Relaxed structures from a DFT study of CHCHCHCHCH adsorbed on Si-terminated hexagonal MoSi2(10-11)

They can include metastable forms and reference structures, such as a clean host or a free molecule. Learned potentials proposed many of the starting structures, and made any amorphous part.

A slab (C5H5Mo18Si42), relaxed in rev-vdW-DF2 with the first 27 atoms held:
70
Lattice="10.3614 0 0 -1.1248 10.3002 0 0 0 22.5" pbc="T T F"
Si 4.466 0.665 6
Si 9.451 2.389 6.018
Si 7.545 4.098 6
Si 2.169 5.822 6.018
Si 0.262 7.532 6
Si 5.248 9.255 6.018
Si 1.502 1.751 6.596
Si 4.58 5.184 6.596
Si 7.659 8.617 6.596
Si 7.383 1.099 7.139
Mo 5.476 2.832 7.148
Si 0.1 4.532 7.139
Mo 8.555 6.265 7.148
Si 3.179 7.965 7.139
Mo 1.273 9.699 7.148
Mo 9.818 0.487 7.717
Mo 2.536 3.92 7.717
Mo 5.614 7.354 7.717
Si 3.408 1.566 8.296
Mo 8.417 3.292 8.287
Si 6.487 4.999 8.296
Mo 1.134 6.726 8.287
Si -0.796 8.433 8.296
Mo 4.213 10.159 8.287
Si 0.491 2.657 8.839
Si 3.57 6.09 8.839
Si 6.649 9.524 8.839
Si 1.39 0.365 9.392
Si 6.355 2.113 9.417
Si 4.462 3.805 9.371
Si 9.45 5.543 9.419
Si 7.555 7.241 9.374
Si 2.152 8.978 9.436
Si 4.548 8.334 10.044
Si 8.751 1.478 10.055
Si 1.488 4.91 10.07
Mo 2.343 2.557 10.48
Mo 5.421 5.986 10.476
Mo 8.515 9.411 10.548
Si 4.259 0.838 10.593
Si 7.348 4.258 10.578
Si 0.064 7.716 10.61
Mo 6.68 0.197 11.113
Mo 2.509 7.046 11.142
Mo 9.777 3.638 11.16
Mo 5.266 3.061 11.605
Mo 8.315 6.465 11.621
Mo 1.097 9.956 11.681
Si 0.289 1.291 11.774
Si 3.396 4.713 11.836
Si 6.383 8.104 11.773
Si 0.377 5.798 12.194
Si 3.52 9.252 12.208
Si 7.643 2.397 12.254
Si 8.64 0.159 12.714
Si 3.261 1.818 12.822
Si 1.473 3.452 12.83
Si 6.281 5.17 12.826
Si 4.549 6.872 12.845
Si 8.992 8.316 13.128
C 0.365 8.808 13.625
H 1.127 8.023 13.657
C 7.959 9.466 14.295
C 0.622 9.927 14.428
H 7.061 9.023 14.749
H 1.64 10.034 14.825
C 9.791 0.128 15.149
C 0.758 0.436 15.094
H 1.128 1.247 15.725
H 9.174 0.677 15.87

A slab (C5H5Mo18Si42), relaxed in rev-vdW-DF2 with the first 27 atoms held:
70
Lattice="10.3614 0 0 -1.1248 10.3002 0 0 0 22.5" pbc="T T F"
Si 4.466 0.665 6
Si 9.451 2.389 6.018
Si 7.545 4.098 6
Si 2.169 5.822 6.018
Si 0.262 7.532 6
Si 5.248 9.255 6.018
Si 1.502 1.751 6.596
Si 4.58 5.184 6.596
Si 7.659 8.617 6.596
Si 7.383 1.099 7.139
Mo 5.476 2.832 7.148
Si 0.1 4.532 7.139
Mo 8.555 6.265 7.148
Si 3.179 7.965 7.139
Mo 1.273 9.699 7.148
Mo 9.818 0.487 7.717
Mo 2.536 3.92 7.717
Mo 5.614 7.354 7.717
Si 3.408 1.566 8.296
Mo 8.417 3.292 8.287
Si 6.487 4.999 8.296
Mo 1.134 6.726 8.287
Si -0.796 8.433 8.296
Mo 4.213 10.159 8.287
Si 0.491 2.657 8.839
Si 3.57 6.09 8.839
Si 6.649 9.524 8.839
Si 1.391 0.374 9.367
Si 6.361 2.088 9.421
Si 4.461 3.805 9.379
Si 9.442 5.533 9.42
Si 7.542 7.235 9.379
Si 2.161 8.976 9.413
Si 8.796 1.454 10.016
Si 1.481 4.907 10.063
Si 4.561 8.335 10.066
Mo 2.351 2.551 10.482
Mo 8.497 9.415 10.49
Si 4.284 0.838 10.593
Si 7.348 4.281 10.565
Mo 5.427 5.97 10.553
Si 0.069 7.706 10.568
Mo 6.709 0.185 11.186
Mo 9.793 3.616 11.158
Mo 2.47 7.083 11.16
Mo 8.348 6.491 11.622
Mo 1.052 9.909 11.6
Mo 5.262 3.013 11.671
Si 3.354 4.71 11.767
Si 6.47 8.143 11.808
Si 0.285 1.257 11.851
Si 7.692 2.347 12.115
Si 0.374 5.851 12.212
Si 3.459 9.273 12.249
Si 4.445 6.98 12.74
Si 3.054 1.669 12.807
Si 1.501 3.489 12.83
Si 9.407 8.594 12.833
Si 7.666 10.298 12.871
Si 6.583 5.38 13.062
C 6.471 3.543 13.539
H 7.419 3.156 14
C 5.274 3.008 14.166
C 5.25 6.13 14.262
H 5.349 1.974 14.522
C 4.38 3.847 14.947
H 5.668 6.94 14.884
C 4.413 5.201 15.045
H 3.648 3.311 15.557
H 3.734 5.663 15.77

A slab (C5H5Mo18Si42), relaxed in rev-vdW-DF2 with the first 27 atoms held:
70
Lattice="10.3614 0 0 -1.1248 10.3002 0 0 0 22.5" pbc="T T F"
Si 4.466 0.665 6
Si 9.451 2.389 6.018
Si 7.545 4.098 6
Si 2.169 5.822 6.018
Si 0.262 7.532 6
Si 5.248 9.255 6.018
Si 1.502 1.751 6.596
Si 4.58 5.184 6.596
Si 7.659 8.617 6.596
Si 7.383 1.099 7.139
Mo 5.476 2.832 7.148
Si 0.1 4.532 7.139
Mo 8.555 6.265 7.148
Si 3.179 7.965 7.139
Mo 1.273 9.699 7.148
Mo 9.818 0.487 7.717
Mo 2.536 3.92 7.717
Mo 5.614 7.354 7.717
Si 3.408 1.566 8.296
Mo 8.417 3.292 8.287
Si 6.487 4.999 8.296
Mo 1.134 6.726 8.287
Si -0.796 8.433 8.296
Mo 4.213 10.159 8.287
Si 0.491 2.657 8.839
Si 3.57 6.09 8.839
Si 6.649 9.524 8.839
Si 1.391 0.374 9.367
Si 6.361 2.102 9.435
Si 4.475 3.8 9.397
Si 9.434 5.533 9.42
Si 7.543 7.231 9.373
Si 2.163 8.983 9.411
Si 8.76 1.472 10.056
Si 1.467 4.903 10.052
Si 4.556 8.348 10.056
Mo 2.361 2.554 10.501
Mo 5.417 5.98 10.524
Mo 8.499 9.421 10.481
Si 4.27 0.85 10.615
Si 7.348 4.258 10.578
Si 0.056 7.69 10.567
Mo 9.79 3.614 11.143
Mo 2.471 7.075 11.149
Mo 6.713 0.179 11.16
Mo 8.34 6.474 11.617
Mo 1.035 9.9 11.601
Mo 5.297 3.084 11.719
Si 3.33 4.714 11.75
Si 0.239 1.251 11.827
Si 6.516 8.167 11.793
Si 7.721 2.387 12.216
Si 0.378 5.842 12.23
Si 3.43 9.242 12.223
Si 4.501 7.039 12.71
Si 1.409 3.496 12.826
Si 9.375 8.579 12.828
Si 8.755 0.007 12.859
Si 2.773 1.58 12.946
Si 6.389 5.212 12.866
C 4.47 1.984 13.623
H 5.118 1.104 13.725
C 5.298 6.151 14.207
C 4.912 3.158 14.254
H 5.921 3.105 14.689
H 5.9 6.88 14.77
C 4.037 4.13 14.93
C 4.287 5.449 15.02
H 3.181 3.708 15.467
H 3.648 6.066 15.663

A slab (C5H5Mo18Si42), relaxed in rev-vdW-DF2 with the first 27 atoms held:
70
Lattice="10.3614 0 0 -1.1248 10.3002 0 0 0 22.5" pbc="T T F"
Si 4.466 0.665 6
Si 9.451 2.389 6.018
Si 7.545 4.098 6
Si 2.169 5.822 6.018
Si 0.262 7.532 6
Si 5.248 9.255 6.018
Si 1.502 1.751 6.596
Si 4.58 5.184 6.596
Si 7.659 8.617 6.596
Si 7.383 1.099 7.139
Mo 5.476 2.832 7.148
Si 0.1 4.532 7.139
Mo 8.555 6.265 7.148
Si 3.179 7.965 7.139
Mo 1.273 9.699 7.148
Mo 9.818 0.487 7.717
Mo 2.536 3.92 7.717
Mo 5.614 7.354 7.717
Si 3.408 1.566 8.296
Mo 8.417 3.292 8.287
Si 6.487 4.999 8.296
Mo 1.134 6.726 8.287
Si -0.796 8.433 8.296
Mo 4.213 10.159 8.287
Si 0.491 2.657 8.839
Si 3.57 6.09 8.839
Si 6.649 9.524 8.839
Si 1.391 0.383 9.336
Si 6.349 2.092 9.43
Si 4.475 3.796 9.385
Si 9.442 5.542 9.411
Si 7.546 7.236 9.38
Si 2.163 8.975 9.419
Si 8.753 1.466 10.037
Si 4.572 8.332 10.044
Si 1.49 4.901 10.06
Mo 2.372 2.542 10.498
Mo 5.427 5.98 10.482
Mo 8.524 9.424 10.506
Si 7.333 4.257 10.58
Si 0.067 7.693 10.561
Si 4.284 0.789 10.671
Mo 6.749 0.172 11.145
Mo 9.765 3.636 11.125
Mo 2.515 7.046 11.137
Mo 5.3 3.048 11.643
Mo 8.342 6.497 11.627
Mo 1.038 9.911 11.593
Si 0.206 1.287 11.802
Si 3.379 4.7 11.821
Si 6.409 8.121 11.84
Si 7.71 2.397 12.214
Si 0.368 5.82 12.196
Si 3.515 9.179 12.33
Si 6.329 5.194 12.823
Si 4.527 6.819 12.837
Si 8.741 0.051 12.865
Si 2.7 1.712 12.87
Si 1.293 3.548 12.855
Si 9.128 8.519 12.944
C 0.542 8.857 13.514
H 1.058 7.889 13.617
C 4.259 1.897 13.844
C 1.356 9.976 13.936
H 4.74 2.849 14.117
C 2.857 9.771 14.188
C 4.719 0.719 14.379
H 2.003 0.397 14.626
H 5.676 0.672 14.911
H 3.099 8.99 14.924

A slab (C5H5Mo18Si42), relaxed in rev-vdW-DF2 with the first 27 atoms held:
70
Lattice="10.3614 0 0 -1.1248 10.3002 0 0 0 22.5" pbc="T T F"
Si 4.466 0.665 6
Si 9.451 2.389 6.018
Si 7.545 4.098 6
Si 2.169 5.822 6.018
Si 0.262 7.532 6
Si 5.248 9.255 6.018
Si 1.502 1.751 6.596
Si 4.58 5.184 6.596
Si 7.659 8.617 6.596
Si 7.383 1.099 7.139
Mo 5.476 2.832 7.148
Si 0.1 4.532 7.139
Mo 8.555 6.265 7.148
Si 3.179 7.965 7.139
Mo 1.273 9.699 7.148
Mo 9.818 0.487 7.717
Mo 2.536 3.92 7.717
Mo 5.614 7.354 7.717
Si 3.408 1.566 8.296
Mo 8.417 3.292 8.287
Si 6.487 4.999 8.296
Mo 1.134 6.726 8.287
Si -0.796 8.433 8.296
Mo 4.213 10.159 8.287
Si 0.491 2.657 8.839
Si 3.57 6.09 8.839
Si 6.649 9.524 8.839
Si 1.398 0.366 9.387
Si 6.345 2.103 9.422
Si 4.463 3.795 9.385
Si 9.445 5.536 9.411
Si 7.55 7.235 9.357
Si 2.17 8.969 9.431
Si 8.759 1.474 10.032
Si 4.594 8.325 10.037
Si 1.488 4.901 10.069
Mo 5.418 5.975 10.471
Mo 8.505 9.419 10.472
Mo 2.356 2.535 10.563
Si 7.341 4.253 10.57
Si 0.083 7.704 10.557
Si 4.264 0.817 10.692
Mo 6.759 0.187 11.097
Mo 9.774 3.646 11.13
Mo 2.512 7.056 11.177
Mo 5.319 3.056 11.633
Mo 8.329 6.473 11.58
Mo 1.014 9.854 11.682
Si 0.233 1.286 11.755
Si 3.385 4.701 11.799
Si 6.454 8.134 11.844
Si 7.729 2.388 12.195
Si 0.365 5.897 12.228
Si 3.542 9.208 12.239
Si 8.801 0.029 12.819
Si 1.305 3.653 12.849
Si 6.356 5.197 12.8
Si 4.571 6.828 12.823
Si 9.28 8.511 12.776
Si 2.696 1.874 13.155
C 4.426 2.095 13.798
C 2.152 0.307 13.951
H 4.841 3.057 14.128
C 2.004 9.629 14.137
C 3.477 9.895 14.115
C 5.093 0.962 14.207
H 1.165 0.157 14.391
H 1.723 8.647 14.536
H 6.091 1.067 14.65
H 4.05 9.188 14.728
